Relaxed structures from a DFT study of interstitial H in amorphous In-Ga-Zn oxide (In:Ga:Zn = 1:1:2)

They can include metastable forms and reference structures, such as a clean host or a free molecule. Learned potentials proposed many of the starting structures, and made any amorphous part.

A periodic cell (Ga18HIn18O90Zn36, charge -1), relaxed in HSE06:
163
Lattice="12.801 0 0 0 12.801 0 0 0 12.801" pbc="T T T"
O 1.969 3.629 0.072
O 10.504 6.31 0.075
In 4.143 8.622 0.082
O 3.57 0.431 0.342
Zn 1.426 7.366 0.254
Zn 3.482 4.765 0.541
O 8.819 11.616 0.487
O 8.805 2.062 0.551
O 10.31 8.956 0.632
O 6.106 2.438 0.749
O 5.466 10.248 0.67
O 2.231 9.236 0.773
Zn 0.545 2.57 0.862
O 7.562 4.927 0.968
O 11.11 0.346 1.238
Zn 11.738 5.306 1.16
O 0.212 11.069 1.333
Zn 5.132 0.919 1.387
O 11.773 3.493 1.423
Ga 7.627 3.169 1.538
O 0.377 6.518 1.561
Zn 9.559 7.411 1.616
O 7.628 7.752 1.702
Zn 11.363 10.032 1.725
Ga 2.611 0.527 1.906
O 4.831 7.831 1.94
O 0.891 1.006 1.967
In 10.397 2.113 1.981
O 4.652 4.737 2.142
Zn 6.342 9.547 2.23
In 6.255 6.163 2.289
Zn 8.889 11.668 2.365
Ga 12.37 12.58 2.535
O 2.975 11.623 2.574
O 3.705 1.805 2.654
In 1.577 10.079 2.714
O 8.95 3.299 2.857
O 10.648 6.373 2.885
O 5.677 12.648 2.95
Ga 12.386 7.097 3.104
O 12.462 8.954 3.077
O 7.821 10.293 3.206
O 10.742 11.357 3.185
Ga 4.432 3.306 3.294
O 8.426 0.433 3.519
Ga 4.212 8.307 3.631
O 11.438 1.2 3.709
O 6.192 2.693 3.842
Ga 4.375 11.588 3.785
O 7.567 5.555 3.922
O 5.118 9.896 3.875
O 2.459 8.637 4.013
O 0.514 11.632 4.006
Ga 6.705 0.874 4.073
In 9.648 4.852 4.068
O 5.07 6.885 4.372
O 11.608 3.989 4.606
O 0.327 6.467 4.625
In 11.837 10.217 4.721
In 10.047 0.096 4.793
O 3.497 3.948 4.781
Ga 8.175 9.791 4.839
Ga 12.319 2.332 4.876
O 9.95 9.195 4.915
O 1.265 1.793 5.049
Zn 7 3.918 5.13
Zn 6.755 6.675 5.304
O 3.468 12.157 5.271
Zn 1.59 12.607 5.387
Zn 4.21 5.565 5.55
In 1.492 7.74 5.727
O 6.199 0.379 5.795
O 8.794 3.704 5.831
O 10.117 6.185 5.811
O 7.705 8.227 5.848
Ga 2.406 2.959 5.904
In 12.223 5.292 6.121
Ga 9.596 7.862 6.096
O 0.211 9.276 6.134
O 11.01 11.577 6.107
O 8.97 0.672 6.424
O 6.018 5.183 6.359
O 11.572 1.774 6.481
O 7.946 10.744 6.488
O 3.052 6.68 6.633
Zn 4.346 0.321 6.651
O 1.168 3.998 6.886
Ga 7.481 12.581 6.927
Zn 9.734 2.38 6.968
O 3.515 2.09 7.055
Zn 9.303 5 7.198
Zn 9.862 10.529 7.333
O 0.331 6.693 7.427
Zn 6.856 9.324 7.427
O 1.007 12.258 7.354
Zn 11.861 0.011 7.473
Zn 0.894 10.378 7.542
O 11.124 4.396 7.72
O 10.097 8.56 7.711
Zn 12.6 2.876 7.941
Zn 3.703 7.886 7.979
Zn 1.815 5.459 8.145
Zn 6.237 5.147 8.292
Zn 11.918 7.903 8.277
O 5.102 9.242 8.263
O 2.459 9.472 8.254
H 5.601 3.548 8.548
O 4.506 12.546 8.454
O 8.193 5.352 8.671
O 7.498 12.551 8.728
O 10.521 11.597 8.804
O 9.519 2.166 8.913
O 7.447 8.305 8.895
O 12.386 1.154 9.015
In 4.013 2.56 8.999
O 12.676 9.526 9.098
Zn 1.256 0.137 9.3
In 3.812 10.774 9.281
Zn 9.241 0.236 9.365
O 2.528 6.824 9.39
Zn 8.536 3.645 9.647
O 2.84 4.253 9.639
Zn 11.391 5.092 9.594
O 5.211 6.273 9.59
In 9.13 7.565 9.638
O 12.775 3.775 9.777
Zn 6.006 0.151 9.864
O 11.104 6.928 9.861
In 1.68 8.576 10.025
Ga 11.355 10.474 10.009
O 2.501 1.445 10.071
In 5.795 8.374 10.126
In 11.202 2.261 10.43
O 5.164 1.799 10.589
Ga 3.602 5.739 10.583
O 2.046 11.496 10.584
O 10.134 9.265 10.7
O 10.157 4.065 10.831
O 3.694 9.049 10.783
O 4.939 11.568 10.879
In 1.507 3.057 10.966
O 7.326 3.911 11.146
O 9.97 0.601 11.18
Zn 3.489 0.174 11.292
Zn 6.328 5.704 11.258
O 8.142 6.742 11.327
O 7.323 9.706 11.492
O 12.103 11.273 11.452
O 0.419 8.462 11.697
O 6.992 0.028 11.794
Ga 5.83 2.989 11.795
O 4.736 4.517 11.764
Zn 11.25 7.879 11.822
O 12.706 1.796 11.856
O 5.657 7.453 12.007
Ga 6.277 11.141 12.101
In 8.992 5.042 12.223
Zn 9.2 10.095 12.2
Zn 11.698 0.138 12.259
O 2.972 6.468 12.264
In 1.074 10.543 12.266
Ga 8.628 0.459 12.463
Zn 7.381 8.079 12.637

A periodic cell (Ga18HIn18O90Zn36, charge -1), relaxed in r2SCAN:
163
Lattice="12.801 0 0 0 12.801 0 0 0 12.801" pbc="T T T"
O 1.919 3.681 0.124
O 10.506 6.341 0.067
In 4.077 8.545 0.109
Zn 1.389 7.29 0.214
O 3.514 0.623 0.418
O 8.723 11.594 0.448
O 8.796 2.076 0.494
Zn 3.47 4.767 0.609
O 10.294 8.982 0.581
O 5.444 10.232 0.644
O 6.096 2.455 0.675
O 2.174 9.197 0.811
Zn 0.506 2.577 0.878
O 7.548 4.976 0.94
O 11.047 0.315 1.23
Zn 11.706 5.293 1.15
O 0.176 11.073 1.341
Zn 5.107 1.014 1.446
O 11.72 3.486 1.425
Ga 7.619 3.204 1.456
O 0.355 6.485 1.553
Zn 9.56 7.436 1.595
O 7.636 7.785 1.688
Zn 11.338 10.009 1.727
Ga 2.575 0.593 2.005
O 0.841 1.035 2.013
In 10.346 2.092 1.988
O 4.841 7.837 1.964
O 4.675 4.706 2.153
Zn 6.347 9.552 2.201
In 6.248 6.17 2.287
Zn 8.899 11.685 2.323
Ga 12.333 12.57 2.532
O 2.971 11.656 2.566
In 1.581 10.084 2.722
O 3.687 1.836 2.784
O 8.889 3.301 2.831
O 10.63 6.385 2.875
O 5.67 12.683 2.944
Ga 12.384 7.087 3.096
O 12.464 8.948 3.066
O 7.83 10.319 3.176
O 10.73 11.352 3.18
Ga 4.429 3.357 3.387
O 8.421 0.459 3.489
O 11.415 1.187 3.71
Ga 4.224 8.299 3.665
O 5.129 9.907 3.824
Ga 4.379 11.593 3.774
O 7.545 5.536 3.94
O 6.153 2.706 3.977
In 9.631 4.845 4.048
O 0.518 11.646 4.017
Ga 6.703 0.89 4.094
O 2.476 8.666 4.067
O 5.026 6.802 4.345
O 11.603 3.969 4.584
O 0.358 6.451 4.603
In 11.853 10.22 4.722
In 10.016 0.078 4.796
O 3.478 4.056 4.833
Ga 8.208 9.769 4.794
Ga 12.31 2.312 4.875
O 9.996 9.186 4.881
O 1.268 1.792 5.075
Zn 6.982 3.959 5.215
Zn 6.713 6.705 5.269
O 3.455 12.1 5.289
Zn 1.584 12.605 5.413
Zn 4.209 5.622 5.713
O 7.786 8.175 5.745
O 6.181 0.286 5.788
O 8.794 3.693 5.842
O 10.166 6.155 5.791
In 1.488 7.732 5.757
Ga 2.407 2.993 5.901
Ga 9.637 7.836 6.049
In 12.244 5.276 6.102
O 11 11.57 6.113
O 0.194 9.277 6.159
H 5.262 8.61 6.269
O 8.929 0.651 6.435
O 11.558 1.763 6.489
O 6.05 5.265 6.498
O 7.943 10.68 6.474
Zn 4.354 0.303 6.618
O 3.077 6.779 6.786
O 1.187 4.01 6.916
Ga 7.466 12.499 6.932
O 3.617 2.136 6.963
Zn 9.712 2.353 6.977
Zn 9.368 4.973 7.19
Zn 4.015 8.488 7.331
Zn 6.691 9.22 7.274
Zn 9.825 10.512 7.317
O 0.323 6.713 7.399
O 1.009 12.269 7.39
Zn 0.905 10.387 7.539
Zn 11.838 12.792 7.471
O 11.168 4.378 7.727
O 10.055 8.539 7.704
Zn 12.59 2.868 7.952
Zn 1.858 5.496 8.114
O 2.531 9.462 8.175
Zn 6.492 5.969 8.259
Zn 11.909 7.899 8.269
O 4.346 12.766 8.52
O 5.244 9.69 8.552
O 8.349 5.424 8.699
O 7.207 7.909 8.651
O 7.455 12.492 8.735
O 10.497 11.588 8.779
O 9.469 2.163 8.916
O 12.329 1.13 9.025
In 3.817 2.176 8.998
O 12.704 9.519 9.087
Zn 1.109 0.079 9.413
Zn 9.199 0.222 9.352
In 3.72 10.884 9.372
In 9.065 7.542 9.531
Zn 8.529 3.67 9.642
O 2.946 4.043 9.632
Zn 11.441 5.111 9.599
O 5.132 6.298 9.655
O 2.141 6.489 9.712
O 12.762 3.735 9.793
O 11.085 6.935 9.837
Zn 5.997 0.182 9.896
In 1.72 8.449 9.939
Ga 11.33 10.446 9.971
O 5.453 2.039 10.245
In 5.709 8.435 10.152
O 2.395 1.312 10.268
In 11.17 2.263 10.457
Ga 3.56 5.623 10.601
O 10.061 9.254 10.623
O 1.943 11.451 10.62
O 10.162 4.09 10.818
O 3.596 9.054 10.815
In 1.504 3.081 11.007
O 4.824 11.699 10.969
O 7.328 4.024 11.124
O 9.95 0.566 11.16
Zn 6.278 5.761 11.299
O 8.135 6.833 11.298
O 7.263 9.739 11.377
O 12.026 11.229 11.455
Zn 3.246 12.794 11.515
Ga 5.835 3.036 11.715
O 0.391 8.395 11.661
O 6.949 0.06 11.757
O 4.705 4.519 11.811
Zn 11.226 7.857 11.751
O 12.678 1.772 11.89
O 5.675 7.493 12.04
Zn 9.181 10.105 12.139
Ga 6.236 11.165 12.095
In 8.983 5.111 12.18
Zn 11.678 0.11 12.262
In 0.968 10.407 12.273
Ga 8.595 0.46 12.432
O 3.029 6.48 12.373
Zn 7.391 8.157 12.626

A periodic cell (Ga18HIn18O90Zn36, charge -1), relaxed in HSE06:
163
Lattice="12.801 0 0 0 12.801 0 0 0 12.801" pbc="T T T"
O 1.924 3.665 0.114
O 10.495 6.327 0.06
In 4.081 8.548 0.104
Zn 1.397 7.296 0.214
O 3.523 0.589 0.433
O 8.812 2.054 0.506
O 8.764 11.599 0.46
Zn 3.471 4.758 0.603
O 10.295 8.973 0.584
O 5.457 10.212 0.634
O 6.12 2.447 0.671
O 2.181 9.205 0.798
Zn 0.509 2.572 0.877
O 7.568 4.964 0.936
Zn 11.702 5.296 1.15
O 11.073 0.328 1.237
O 0.179 11.066 1.332
Ga 7.646 3.196 1.441
O 11.731 3.489 1.431
Zn 5.104 1.029 1.455
O 0.341 6.5 1.543
Zn 9.552 7.424 1.587
O 7.623 7.762 1.68
Zn 11.331 10.018 1.729
O 4.838 7.82 1.948
Ga 2.58 0.588 2.01
O 0.851 1.033 2.017
In 10.368 2.098 1.981
O 4.68 4.701 2.161
Zn 6.335 9.541 2.209
In 6.25 6.154 2.281
Zn 8.866 11.679 2.342
Ga 12.341 12.574 2.532
O 2.953 11.656 2.588
In 1.572 10.084 2.706
O 3.681 1.854 2.767
O 8.906 3.293 2.825
O 10.623 6.377 2.873
O 5.648 12.693 2.97
Ga 12.37 7.092 3.085
O 12.453 8.952 3.069
O 7.823 10.291 3.19
O 10.721 11.357 3.179
Ga 4.427 3.357 3.399
O 8.396 0.436 3.52
Ga 4.213 8.292 3.637
O 11.409 1.193 3.716
O 5.101 9.902 3.812
Ga 4.365 11.59 3.785
O 7.543 5.529 3.931
O 6.136 2.698 4.011
In 9.626 4.837 4.046
O 2.464 8.654 4.023
O 0.51 11.651 4.005
Ga 6.686 0.887 4.117
O 5.025 6.813 4.332
O 11.596 3.971 4.593
O 0.344 6.449 4.586
In 11.853 10.234 4.713
In 10.017 0.078 4.785
O 3.479 4.05 4.848
Ga 8.214 9.768 4.809
Ga 12.304 2.316 4.88
O 10.002 9.204 4.914
O 1.262 1.805 5.093
Zn 6.979 3.964 5.225
Zn 6.712 6.711 5.25
O 3.455 12.113 5.301
Zn 1.581 12.607 5.412
Zn 4.206 5.64 5.696
In 1.469 7.74 5.708
O 7.794 8.171 5.744
O 6.183 0.295 5.816
O 8.793 3.696 5.844
O 10.16 6.16 5.777
Ga 2.403 3.001 5.919
In 12.237 5.283 6.09
Ga 9.637 7.836 6.054
O 0.24 9.315 6.114
O 11.003 11.581 6.098
H 5.269 8.617 6.266
O 8.939 0.638 6.425
O 11.56 1.777 6.493
O 6.044 5.283 6.49
O 7.941 10.679 6.48
Zn 4.352 0.316 6.637
O 3.054 6.813 6.741
O 1.186 4.033 6.915
Ga 7.477 12.5 6.936
O 3.599 2.146 6.998
Zn 9.706 2.342 6.969
Zn 9.379 4.978 7.182
Zn 4.003 8.503 7.329
Zn 6.694 9.221 7.288
Zn 9.843 10.511 7.303
O 0.301 6.738 7.361
O 1 12.26 7.396
Zn 11.846 0.004 7.465
Zn 0.915 10.374 7.547
O 11.178 4.403 7.724
O 10.053 8.532 7.707
Zn 12.584 2.887 7.958
Zn 1.84 5.557 8.071
O 2.542 9.479 8.205
Zn 6.499 5.965 8.256
Zn 11.898 7.885 8.296
O 4.333 12.761 8.538
O 5.244 9.681 8.569
O 8.352 5.419 8.69
O 7.21 7.909 8.664
O 7.464 12.509 8.734
O 10.509 11.579 8.775
O 9.479 2.168 8.912
O 12.333 1.142 9.027
In 3.815 2.179 9.023
O 12.709 9.504 9.089
Zn 9.216 0.222 9.347
Zn 1.118 0.085 9.409
In 3.731 10.883 9.388
In 9.059 7.552 9.541
Zn 8.532 3.669 9.64
Zn 11.418 5.098 9.611
O 5.13 6.287 9.649
O 2.948 4.029 9.674
O 2.16 6.504 9.683
O 12.754 3.735 9.809
O 11.063 6.926 9.845
Zn 6.005 0.184 9.901
In 1.738 8.453 9.947
Ga 11.339 10.441 9.967
In 5.7 8.418 10.144
O 2.392 1.315 10.277
O 5.448 2.037 10.258
In 11.175 2.26 10.456
Ga 3.554 5.617 10.598
O 10.069 9.255 10.62
O 1.954 11.446 10.638
O 10.155 4.072 10.831
O 3.6 9.05 10.823
In 1.494 3.077 11.008
O 4.835 11.696 10.971
O 7.33 4.019 11.123
O 9.954 0.573 11.159
Zn 6.271 5.755 11.288
O 8.128 6.825 11.289
O 7.276 9.729 11.388
O 12.038 11.229 11.444
Zn 3.254 12.796 11.517
Ga 5.841 3.04 11.72
O 0.403 8.401 11.651
O 6.97 0.032 11.762
O 4.718 4.52 11.817
Zn 11.225 7.858 11.756
O 12.672 1.775 11.885
O 5.659 7.494 12.019
Zn 9.187 10.101 12.144
Ga 6.241 11.148 12.086
In 8.976 5.117 12.164
Zn 11.678 0.108 12.259
In 0.968 10.404 12.267
Ga 8.609 0.448 12.435
O 3.022 6.468 12.356
Zn 7.37 8.141 12.621
